Relaxed structures: I4/mcm Hf2Ge(112) on P63/mmc Er(0001)

2 cells of Hf2Ge(112) on 9 of Er(0001), with [1-31] along [11-20]; the film is strained by +0.2% and −0.3% in the plane and +0.2% along its normal. The learned potential PET-MAD placed the film on the substrate, for up to three pairs of terminations. DFT then relaxed up to 6 Å on each side of the interface, with the rest of the substrate held and the rest of the film rigid, and the same atoms of each slab alone.

The interface (45 Er, 24 Ge and 48 Hf atoms), relaxed in r2SCAN+rVV10:
117
Lattice="10.7054 0 0 -5.3527 9.2712 0 0 0 40.32" pbc="T T F"
Er 1.785 1.017 7.116
Er 5.353 1.017 7.116
Er 8.922 1.017 7.116
Er 0.001 4.107 7.116
Er 3.569 4.107 7.116
Er 7.138 4.107 7.116
Er -1.784 7.197 7.116
Er 1.785 7.197 7.116
Er 5.353 7.197 7.116
Er 0.001 2.058 9.889
Er 3.569 2.058 9.889
Er 7.138 2.058 9.889
Er -1.784 5.148 9.889
Er 1.785 5.148 9.889
Er 5.353 5.148 9.889
Er -3.568 8.238 9.889
Er 0.001 8.238 9.889
Er 3.569 8.238 9.889
Er 1.784 1.03 12.777
Er 5.353 1.03 12.777
Er 8.921 1.03 12.777
Er 0 4.12 12.777
Er 3.569 4.12 12.777
Er 7.137 4.12 12.777
Er -1.784 7.211 12.777
Er 1.784 7.211 12.777
Er 5.353 7.211 12.777
Er 1.781 5.102 15.395
Er 7.105 2.017 15.461
Er -1.816 5.217 15.485
Er 5.304 5.209 15.48
Er -0.066 8.245 15.54
Er -0.01 2.023 15.574
Er 3.565 8.226 15.589
Er 3.556 2.066 15.672
Er -3.557 8.261 15.785
Er -0.122 4.149 18.042
Er 7.098 4.096 17.991
Er 1.623 7.065 18.039
Er 8.753 1.146 18.37
Er 3.475 4.324 18.384
Er 5.472 0.77 18.518
Er 5.367 6.979 18.536
Er 1.539 1.334 18.928
Er -1.803 7.133 18.924
Hf 5.805 3.207 20.52
Hf 3.146 7.883 20.52
Ge 7.205 5.587 20.738
Ge 0.392 7.841 20.736
Ge 9.929 0.913 20.922
Ge 3.088 3.14 20.918
Hf -1.531 3.659 20.986
Hf 1.104 5.17 20.974
Hf 3.73 0.508 21.173
Hf -4.164 8.312 21.159
Hf 4.429 5.61 21.647
Hf 7.114 0.985 21.662
Hf 1.188 1.968 22.537
Hf -1.507 6.633 22.496
Hf 7.105 3.95 23.243
Hf 1.874 7.109 23.24
Ge 9.18 2.045 23.262
Hf 4.575 2.495 23.319
Ge 2.486 4.357 23.257
Ge 6.488 6.648 23.292
Hf 4.397 8.571 23.321
Ge -0.164 8.99 23.304
Hf -0.238 4.447 23.915
Hf -2.905 9.058 23.997
Hf 7.23 0.798 24.879
Hf 4.539 5.424 24.877
Ge 4.507 0.856 25.569
Hf -0.087 1.293 25.566
Hf 2.411 2.741 25.572
Ge 8.524 3.171 25.569
Ge 1.831 5.492 25.569
Hf -2.763 5.929 25.566
Hf -0.265 7.377 25.572
Ge 5.848 7.807 25.569
Hf 5.808 3.24 26.28
Hf 3.132 7.875 26.28
Hf -0.114 4.221 27.155
Hf -2.79 8.856 27.155
Hf 5.955 0.098 27.86
Hf 8.454 1.546 27.866
Ge 3.861 1.977 27.863
Ge 7.873 4.297 27.862
Hf 3.279 4.734 27.86
Hf 5.778 6.182 27.866
Ge 1.185 6.612 27.863
Ge 5.197 8.933 27.862
Hf 1.148 2.04 28.527
Hf -1.528 6.675 28.527
Hf 5.933 3.023 29.505
Hf 3.257 7.659 29.505
Ge 9.871 0.801 30.134
Ge 3.212 3.138 30.134
Hf -1.387 3.545 30.15
Ge 7.195 5.436 30.134
Ge 0.536 7.774 30.134
Hf -4.063 8.181 30.15
Hf 3.787 0.354 30.152
Hf 1.111 4.989 30.152
Hf 7.195 0.835 31.047
Hf 4.519 5.471 31.047
Hf 1.301 1.773 31.612
Hf -1.375 6.409 31.612
Hf 7.303 3.802 32.349
Hf 4.627 8.438 32.349
Hf 4.573 2.225 32.351
Hf 1.897 6.861 32.351
Ge 9.268 1.872 32.59
Ge 2.583 4.195 32.587
Ge 6.592 6.507 32.59
Ge -0.093 8.831 32.587
Hf -0.076 4.156 32.925
Hf -2.753 8.792 32.925

The strained slab of I4/mcm Hf2Ge(112) alone (24 Ge and 48 Hf atoms), relaxed in r2SCAN+rVV10:
72
Lattice="10.7054 0 0 -5.3527 9.2712 0 0 0 25.6" pbc="T T F"
Hf 5.821 3.218 6.624
Hf 3.145 7.854 6.624
Ge 9.847 0.91 6.825
Ge 3.128 3.208 6.809
Ge 7.171 5.546 6.825
Ge 0.451 7.844 6.809
Hf 3.834 0.53 7.167
Hf -1.561 3.602 7.163
Hf 1.158 5.165 7.167
Hf -4.237 8.238 7.163
Hf 7.123 0.965 7.854
Hf 4.447 5.6 7.853
Hf 1.167 2.009 8.462
Hf -1.509 6.644 8.462
Hf 4.587 2.464 9.345
Hf 7.097 3.912 9.347
Hf 1.91 7.1 9.344
Hf 4.42 8.548 9.347
Ge 9.2 2.018 9.387
Ge 2.498 4.329 9.386
Ge 6.524 6.654 9.387
Ge -0.178 8.964 9.386
Hf -0.239 4.451 9.997
Hf -2.915 9.087 9.997
Hf 7.222 0.793 10.976
Hf 4.546 5.429 10.976
Hf -0.085 1.293 11.649
Hf -2.761 5.928 11.649
Ge 4.509 0.856 11.651
Hf 2.414 2.741 11.655
Ge 8.527 3.171 11.651
Ge 1.833 5.492 11.651
Hf -0.263 7.376 11.655
Ge 5.85 7.807 11.651
Hf 5.81 3.24 12.363
Hf 3.134 7.875 12.363
Hf -0.112 4.221 13.237
Hf -2.788 8.856 13.237
Hf 5.958 0.098 13.942
Hf 8.456 1.546 13.948
Ge 3.864 1.976 13.945
Ge 7.875 4.297 13.944
Hf 3.281 4.734 13.942
Hf 5.78 6.181 13.948
Ge 1.187 6.612 13.945
Ge 5.199 8.932 13.944
Hf 1.15 2.04 14.609
Hf -1.526 6.675 14.609
Hf 5.935 3.023 15.587
Hf 3.259 7.659 15.587
Hf 3.789 0.354 16.234
Ge 9.873 0.801 16.216
Ge 3.215 3.138 16.217
Hf -1.385 3.545 16.232
Hf 1.113 4.989 16.234
Ge 7.197 5.436 16.216
Ge 0.538 7.774 16.217
Hf -4.061 8.18 16.232
Hf 7.197 0.835 17.129
Hf 4.521 5.471 17.129
Hf 1.304 1.773 17.695
Hf -1.373 6.409 17.695
Hf 4.575 2.225 18.433
Hf 7.305 3.802 18.431
Hf 1.899 6.861 18.433
Hf 4.629 8.437 18.431
Ge 9.27 1.872 18.672
Ge 2.586 4.195 18.669
Ge 6.594 6.507 18.672
Ge -0.091 8.83 18.669
Hf -0.074 4.156 19.007
Hf -2.751 8.792 19.007

The interface (45 Er, 24 Ge and 48 Hf atoms), relaxed in r2SCAN+rVV10:
117
Lattice="10.7054 0 0 -5.3527 9.2712 0 0 0 40.32" pbc="T T F"
Er 1.785 1.017 6.818
Er 5.353 1.017 6.818
Er 8.922 1.017 6.818
Er 0.001 4.107 6.818
Er 3.569 4.107 6.818
Er 7.138 4.107 6.818
Er -1.784 7.197 6.818
Er 1.785 7.197 6.818
Er 5.353 7.197 6.818
Er 0.001 2.058 9.591
Er 3.569 2.058 9.591
Er 7.138 2.058 9.591
Er -1.784 5.148 9.591
Er 1.785 5.148 9.591
Er 5.353 5.148 9.591
Er -3.568 8.238 9.591
Er 0.001 8.238 9.591
Er 3.569 8.238 9.591
Er 1.784 1.03 12.479
Er 5.353 1.03 12.479
Er 8.921 1.03 12.479
Er 0 4.12 12.479
Er 3.569 4.12 12.479
Er 7.137 4.12 12.479
Er -1.784 7.211 12.479
Er 1.784 7.211 12.479
Er 5.353 7.211 12.479
Er 3.628 8.277 14.975
Er 7.149 1.887 15.22
Er -1.821 5.141 15.158
Er 1.851 5.236 15.229
Er -3.563 8.253 15.17
Er -0.213 8.263 15.306
Er 3.703 2.177 15.351
Er 5.38 5.213 15.412
Er -0.009 2.054 15.538
Er 1.854 7.703 17.613
Er -0.112 4.953 17.933
Er 5.119 7.919 17.937
Er 2.383 0.602 18.031
Er 7.536 3.598 18.02
Er 3.383 4.729 18.47
Er 5.536 1.052 18.608
Er -0.315 1.828 19.433
Er -2.863 6.535 19.382
Ge 5.102 6.42 20.349
Ge 7.72 1.827 20.362
Ge 1.134 4.143 20.367
Ge -1.56 8.84 20.381
Hf 0.475 6.94 20.495
Hf 3.026 8.399 20.5
Hf 3.157 2.323 20.616
Hf 5.678 3.772 20.607
Hf -1.642 4.285 21.129
Hf -4.337 8.884 21.129
Hf 5.814 0.607 22.022
Hf 3.158 5.22 21.986
Ge 3.109 0.628 22.743
Hf 9.205 1.08 22.717
Hf 1.007 2.532 22.745
Ge 7.157 2.965 22.741
Ge 0.455 5.281 22.711
Hf -1.634 7.184 22.715
Ge 4.46 7.59 22.712
Hf 6.558 5.737 22.753
Hf 1.74 7.677 23.403
Hf 4.414 3.041 23.464
Hf -1.502 4.041 24.296
Hf -4.194 8.664 24.298
Hf 7.061 1.351 25.037
Ge 2.455 1.78 25.031
Ge 6.488 4.1 25.031
Hf 1.874 4.547 25.028
Hf 4.383 5.989 25.031
Ge -0.212 6.426 25.016
Ge 3.799 8.735 25.018
Hf -0.8 9.181 25.039
Hf -0.256 1.858 25.745
Hf -2.932 6.494 25.745
Hf 4.528 2.839 26.619
Hf 1.852 7.475 26.619
Hf 2.39 0.165 27.33
Ge 8.503 0.595 27.327
Ge 1.81 2.916 27.327
Hf 7.921 3.352 27.324
Hf -0.286 4.8 27.33
Ge 5.827 5.231 27.327
Ge -0.867 7.551 27.327
Hf 5.245 7.988 27.324
Hf 5.789 0.66 27.997
Hf 3.113 5.295 27.997
Hf -0.129 1.639 28.904
Hf -2.805 6.275 28.904
Ge 7.864 1.74 29.601
Hf 3.26 2.154 29.639
Hf 5.758 3.599 29.643
Ge 1.141 4.038 29.603
Ge 5.187 6.375 29.601
Hf 0.584 6.79 29.639
Hf 3.082 8.235 29.643
Ge -1.535 8.673 29.603
Hf -1.555 4.107 30.382
Hf -4.231 8.743 30.382
Hf 5.914 0.445 31.078
Hf 3.237 5.08 31.078
Hf 9.318 0.905 31.838
Hf 1.138 2.361 31.84
Hf 6.641 5.541 31.838
Hf -1.538 6.997 31.84
Ge 3.263 0.513 32.122
Ge 7.176 2.778 32.121
Ge 0.586 5.149 32.122
Ge 4.499 7.413 32.121
Hf 4.504 2.874 32.409
Hf 1.828 7.51 32.409
Hf -1.482 3.979 33.284
Hf -4.159 8.615 33.284

The strained slab of I4/mcm Hf2Ge(112) alone (24 Ge and 48 Hf atoms), relaxed in r2SCAN+rVV10:
72
Lattice="10.7054 0 0 -5.3527 9.2712 0 0 0 25.92" pbc="T T F"
Ge 7.771 1.923 6.491
Ge 1.02 4.195 6.485
Ge 5.094 6.558 6.491
Ge -1.656 8.83 6.485
Hf 3.12 2.291 6.692
Hf 5.695 3.792 6.705
Hf 0.443 6.926 6.692
Hf 3.019 8.427 6.705
Hf -1.647 4.242 7.328
Hf -4.323 8.877 7.327
Hf 5.808 0.609 8.043
Hf 3.132 5.245 8.043
Ge 3.141 0.608 8.844
Ge 7.145 2.918 8.849
Ge 0.464 5.244 8.844
Ge 4.469 7.554 8.849
Hf 9.226 1.064 8.874
Hf 1.027 2.511 8.864
Hf 6.549 5.7 8.875
Hf -1.65 7.146 8.864
Hf 4.409 3.034 9.511
Hf 1.733 7.67 9.511
Hf -1.506 4.012 10.405
Hf -4.182 8.647 10.405
Ge 2.466 1.775 11.15
Hf 1.88 4.529 11.149
Hf -0.796 9.165 11.149
Hf 7.055 1.331 11.151
Ge 6.471 4.077 11.155
Hf 4.378 5.966 11.15
Ge -0.21 6.41 11.15
Ge 3.795 8.713 11.155
Hf -0.254 1.837 11.865
Hf -2.93 6.473 11.865
Hf 4.53 2.818 12.739
Hf 1.854 7.454 12.739
Ge 8.505 0.574 13.447
Ge 1.812 2.895 13.447
Hf 7.923 3.331 13.444
Ge 5.829 5.21 13.447
Ge -0.865 7.53 13.447
Hf 5.246 7.967 13.444
Hf 2.392 0.144 13.45
Hf -0.284 4.779 13.45
Hf 5.791 0.639 14.117
Hf 3.115 5.274 14.117
Hf -0.127 1.618 15.024
Hf -2.804 6.254 15.024
Ge 7.865 1.719 15.721
Ge 1.143 4.017 15.723
Ge 5.189 6.354 15.721
Ge -1.533 8.652 15.723
Hf 3.262 2.133 15.759
Hf 5.76 3.578 15.763
Hf 0.586 6.769 15.759
Hf 3.083 8.214 15.763
Hf -1.553 4.086 16.502
Hf -4.229 8.722 16.502
Hf 5.915 0.424 17.198
Hf 3.239 5.059 17.198
Hf 9.32 0.884 17.958
Hf 1.14 2.34 17.96
Hf 6.643 5.519 17.958
Hf -1.536 6.976 17.96
Ge 3.264 0.492 18.241
Ge 7.177 2.757 18.241
Ge 0.588 5.128 18.241
Ge 4.501 7.393 18.241
Hf 4.506 2.853 18.529
Hf 1.83 7.489 18.529
Hf -1.48 3.958 19.404
Hf -4.157 8.594 19.404

The interface (45 Er, 24 Ge and 48 Hf atoms), relaxed in r2SCAN+rVV10:
117
Lattice="10.7054 0 0 -5.3527 9.2712 0 0 0 40.32" pbc="T T F"
Er 1.785 1.017 7.071
Er 5.353 1.017 7.071
Er 8.922 1.017 7.071
Er 0.001 4.107 7.071
Er 3.569 4.107 7.071
Er 7.138 4.107 7.071
Er -1.784 7.197 7.071
Er 1.785 7.197 7.071
Er 5.353 7.197 7.071
Er 0.001 2.058 9.844
Er 3.569 2.058 9.844
Er 7.138 2.058 9.844
Er -1.784 5.148 9.844
Er 1.785 5.148 9.844
Er 5.353 5.148 9.844
Er -3.568 8.238 9.844
Er 0.001 8.238 9.844
Er 3.569 8.238 9.844
Er 1.784 1.03 12.732
Er 5.353 1.03 12.732
Er 8.921 1.03 12.732
Er 0 4.12 12.732
Er 3.569 4.12 12.732
Er 7.137 4.12 12.732
Er -1.784 7.211 12.732
Er 1.784 7.211 12.732
Er 5.353 7.211 12.732
Er 3.391 2.107 15.254
Er -0.033 8.078 15.259
Er 7.239 2.118 15.365
Er 3.545 8.285 15.522
Er -1.789 5.134 15.617
Er 5.381 5.07 15.611
Er -3.6 8.284 15.655
Er 0.014 2.075 15.825
Er 1.808 5.155 15.757
Er 5.208 0.978 17.303
Er 3.681 3.528 18.318
Er 1.483 7.548 18.258
Er 8.632 0.951 18.405
Er -1.755 7.334 18.374
Er 5.131 7.242 18.634
Er -0.052 4.304 18.708
Er 7.215 3.922 18.846
Er 1.717 0.775 18.919
Hf 5.322 0.95 20.085
Hf 2.635 5.597 20.172
Hf -0.558 2.003 20.965
Hf -3.338 6.555 20.959
Ge 7.452 2.051 21.254
Ge -2.04 8.922 21.271
Hf 0.073 7.08 21.411
Hf 2.659 8.568 21.392
Hf 2.754 2.477 21.512
Hf 5.286 3.937 21.491
Ge 0.688 4.321 21.496
Ge 4.732 6.651 21.467
Hf -2.039 4.403 22.212
Hf -4.691 9.045 22.203
Hf 5.416 0.783 23.026
Hf 2.743 5.425 23.109
Hf 8.798 1.304 23.742
Hf -2.07 7.379 23.742
Ge 2.707 0.844 23.771
Hf 0.604 2.743 23.817
Ge 6.71 3.171 23.77
Ge 0.019 5.505 23.761
Hf 6.125 5.939 23.809
Ge 4.031 7.826 23.753
Hf 4 3.239 24.512
Hf 1.312 7.901 24.498
Hf -1.934 4.242 25.372
Hf -4.608 8.88 25.375
Hf 4.14 0.111 26.071
Hf 6.638 1.559 26.077
Ge 2.046 1.99 26.074
Ge 6.058 4.31 26.073
Hf 1.464 4.747 26.071
Hf 3.962 6.195 26.077
Ge -0.63 6.625 26.074
Ge 3.382 8.946 26.073
Hf -0.67 2.058 26.785
Hf -3.347 6.694 26.785
Hf 4.114 3.039 27.66
Hf 1.437 7.675 27.66
Hf 1.975 0.347 28.347
Hf 7.517 3.546 28.345
Hf -0.701 4.983 28.347
Hf 4.84 8.181 28.345
Ge 8.095 0.794 28.355
Ge 1.394 3.106 28.355
Ge 5.418 5.429 28.355
Ge -1.283 7.741 28.355
Hf 5.37 0.866 29.082
Hf 2.693 5.502 29.082
Hf -0.544 1.836 29.979
Hf -3.22 6.472 29.979
Hf 2.84 2.354 30.632
Hf 5.346 3.802 30.631
Hf 0.163 6.99 30.632
Hf 2.669 8.438 30.631
Ge 7.442 1.944 30.655
Ge 0.723 4.245 30.656
Ge 4.765 6.58 30.655
Ge -1.953 8.88 30.656
Hf -1.957 4.283 31.499
Hf -4.634 8.918 31.499
Hf 5.443 0.741 32.171
Hf 2.767 5.376 32.171
Hf 8.899 1.037 32.804
Hf 0.777 2.53 32.804
Hf 6.222 5.673 32.804
Hf -1.899 7.166 32.804
Ge 2.833 0.641 33.01
Ge 6.832 2.951 33.009
Ge 0.157 5.276 33.01
Ge 4.155 7.587 33.009

The strained slab of I4/mcm Hf2Ge(112) alone (24 Ge and 48 Hf atoms), relaxed in r2SCAN+rVV10:
72
Lattice="10.7054 0 0 -5.3527 9.2712 0 0 0 25.92" pbc="T T F"
Hf 5.326 0.942 6.488
Hf 2.649 5.577 6.488
Hf -0.599 1.928 7.4
Hf -3.275 6.563 7.4
Ge 7.45 2.027 7.595
Ge 0.645 4.281 7.594
Ge 4.774 6.663 7.595
Ge -2.032 8.917 7.594
Hf 2.78 2.47 7.939
Hf 5.278 3.907 7.942
Hf 0.104 7.105 7.939
Hf 2.602 8.543 7.942
Hf -1.998 4.349 8.702
Hf -4.675 8.985 8.702
Hf 5.434 0.753 9.39
Hf 2.758 5.389 9.39
Hf 8.815 1.264 10.125
Hf 0.623 2.716 10.124
Hf 6.138 5.899 10.125
Hf -2.054 7.352 10.124
Ge 2.736 0.83 10.18
Ge 6.716 3.127 10.183
Ge 0.06 5.465 10.18
Ge 4.039 7.763 10.183
Hf 4.003 3.231 10.884
Hf 1.327 7.866 10.884
Hf -1.924 4.225 11.78
Hf -4.601 8.861 11.78
Hf 4.151 0.087 12.468
Hf 6.649 1.535 12.474
Ge 2.057 1.965 12.47
Ge 6.069 4.286 12.47
Hf 1.474 4.723 12.468
Hf 3.973 6.17 12.474
Ge -0.62 6.601 12.47
Ge 3.392 8.921 12.47
Hf -0.66 2.034 13.182
Hf -3.336 6.669 13.182
Hf 4.124 3.015 14.056
Hf 1.448 7.65 14.056
Hf 1.986 0.323 14.744
Hf 7.527 3.521 14.742
Hf -0.69 4.958 14.744
Hf 4.851 8.157 14.742
Ge 8.105 0.769 14.751
Ge 1.404 3.081 14.751
Ge 5.429 5.405 14.751
Ge -1.272 7.717 14.751
Hf 5.38 0.842 15.479
Hf 2.704 5.477 15.479
Hf -0.533 1.812 16.376
Hf -3.209 6.447 16.376
Hf 2.85 2.33 17.028
Hf 5.356 3.778 17.028
Hf 0.174 6.965 17.028
Hf 2.68 8.414 17.028
Ge 7.452 1.92 17.052
Ge 0.734 4.221 17.053
Ge 4.776 6.555 17.052
Ge -1.943 8.856 17.053
Hf -1.947 4.258 17.896
Hf -4.623 8.894 17.896
Hf 5.454 0.716 18.567
Hf 2.777 5.352 18.567
Hf 8.909 1.013 19.201
Hf 0.788 2.506 19.201
Hf 6.233 5.648 19.201
Hf -1.888 7.141 19.201
Ge 2.844 0.616 19.407
Ge 6.842 2.927 19.405
Ge 0.167 5.252 19.407
Ge 4.166 7.562 19.405
